Relaxed surfaces of Al8As6S3 (Cmc21)

Miller indices refer to the conventional cell with roughly a = 11.8 Å, b = 20.4 Å, c = 6.5 Å. A slab's termination, or an adsorbate's site, needn't be the most stable one. Unless it was free, the lattice is the bulk crystal's, which may come from another functional.

A (130) slab (32 Al, 24 As and 12 S atoms), relaxed in r2SCAN+rVV10:
68
Lattice="6.4535 0 0 0 20.3539 0 0 0 23.9033" pbc="T T F"
As 4.048 20.105 6.844
As 0.848 3.724 6.866
As 4.059 6.315 6.888
S 4.06 13.043 6.865
As 0.819 17.6 6.851
S 0.56 10.626 7.076
Al 3.11 17.992 7.408
Al 6.3 5.786 7.525
Al 6.079 12.548 7.458
Al 3.062 4.253 7.609
Al 6.233 19.582 7.673
Al 3.348 14.053 8.709
As 0.891 14.106 8.802
Al 6.395 9.591 8.931
Al 0.118 16.437 8.867
As 4.106 16.387 8.91
Al 0.131 2.774 9
Al 3.375 7.322 9.002
Al 3.212 0.429 9.058
S 0.863 0.595 9.11
As 0.901 7.342 9.058
S 4.076 9.522 9.051
As 4.115 2.723 9.191
As 4.128 12.967 10.781
S 0.877 17.468 10.807
Al 3.209 17.639 10.844
As 0.874 10.683 10.915
Al 3.323 10.661 10.902
Al 0.129 13.003 10.864
S 3.885 19.732 10.88
As 0.882 3.865 11.091
Al 0.121 6.205 11.117
As 4.125 6.197 11.054
Al 3.336 3.89 11.196
Al 0.109 16.464 12.708
Al 3.348 14.149 12.786
As 0.898 14.157 12.849
As 4.109 16.489 12.812
S 0.658 0.622 13.023
Al 3.355 7.351 13.039
Al 0.096 9.692 13.001
As 4.101 9.671 12.988
Al 6.436 2.715 13.06
S 4.104 2.886 13.096
As 0.901 7.387 13.123
As 0.888 17.63 14.713
As 4.128 13.012 14.845
S 4.09 19.759 14.793
Al 6.439 19.925 14.845
S 0.849 10.832 14.852
Al 0.148 13.031 14.901
Al 3.358 17.579 14.903
Al 3.345 3.917 15.037
As 0.88 3.967 14.993
Al 3.168 10.763 14.972
As 4.118 6.248 15.101
Al 0.122 6.301 15.194
Al 3.007 0.772 16.23
Al 6.289 16.1 16.294
Al 2.852 7.806 16.446
Al 3.073 14.568 16.378
Al 6.336 2.362 16.495
S 3.787 9.727 16.827
S 0.833 7.311 17.039
As 0.833 14.039 17.016
As 4.075 16.63 17.038
As 0.822 0.249 17.06
As 4.046 2.754 17.052
